Relaxed structures: TlCuZrN2

One point defect at a time was put into TlCuZrN2: Cu vacancy; Zr interstitial. The perfect cell has 40 atoms. Its lattice was held, and the atoms relaxed.

A neutral Cu vacancy in TlCuZrN2 (P-4m2), 40-atom cell, spin-polarized, relaxed in PBEsol:
{"group": "I-42m", "cell": {"a": 10.746, "c": 12.209}, "sites": [["Cu", "2b", 0, 0, 0.5], ["Cu", "4c", 0, 0.5, 0], ["Cu", "8i", 0.2494, 0.2494, 0.4903], ["N", "8i", 0.1241, 0.1241, 0.4259], ["N", "8i", 0.1299, 0.1299, 0.9194], ["N", "16j", 0.124, 0.373, 0.0721], ["Tl", "4d", 0, 0.5, 0.25], ["Tl", "4e", 0, 0, 0.2328], ["Tl", "8i", 0.2457, 0.2457, 0.2465], ["Zr", "8f", 0, 0.2432, 0], ["Zr", "8g", 0, 0.2506, 0.5]]}

A neutral Zr interstitial in TlCuZrN2 (P-4m2), 40-atom cell, relaxed in PBEsol:
{"group": "I-42m", "cell": {"a": 10.746, "c": 12.209}, "sites": [["Cu", "16j", 0.0239, 0.2542, 0.2645], ["N", "8i", 0.0977, 0.0977, 0.8771], ["N", "8i", 0.1285, 0.1285, 0.3215], ["N", "16j", 0.1209, 0.3517, 0.7055], ["Tl", "8f", 0, 0.3261, 0], ["Tl", "8g", 0, 0.23, 0.5], ["Zr", "2a", 0, 0, 0], ["Zr", "4d", 0, 0.5, 0.25], ["Zr", "4e", 0, 0, 0.2522], ["Zr", "8i", 0.2267, 0.2267, 0.7917]]}

A neutral Zr interstitial in TlCuZrN2 (P-4m2), 40-atom cell, relaxed in r2SCAN:
{"group": "I-42m", "cell": {"a": 10.799, "c": 12.423}, "sites": [["Cu", "16j", 0.0212, 0.2536, 0.2715], ["N", "8i", 0.0981, 0.0981, 0.8797], ["N", "8i", 0.127, 0.127, 0.3203], ["N", "16j", 0.1224, 0.3528, 0.709], ["Tl", "8f", 0, 0.3236, 0], ["Tl", "8g", 0, 0.2267, 0.5], ["Zr", "2a", 0, 0, 0], ["Zr", "4d", 0, 0.5, 0.25], ["Zr", "4e", 0, 0, 0.2481], ["Zr", "8i", 0.2273, 0.2273, 0.7928]]}
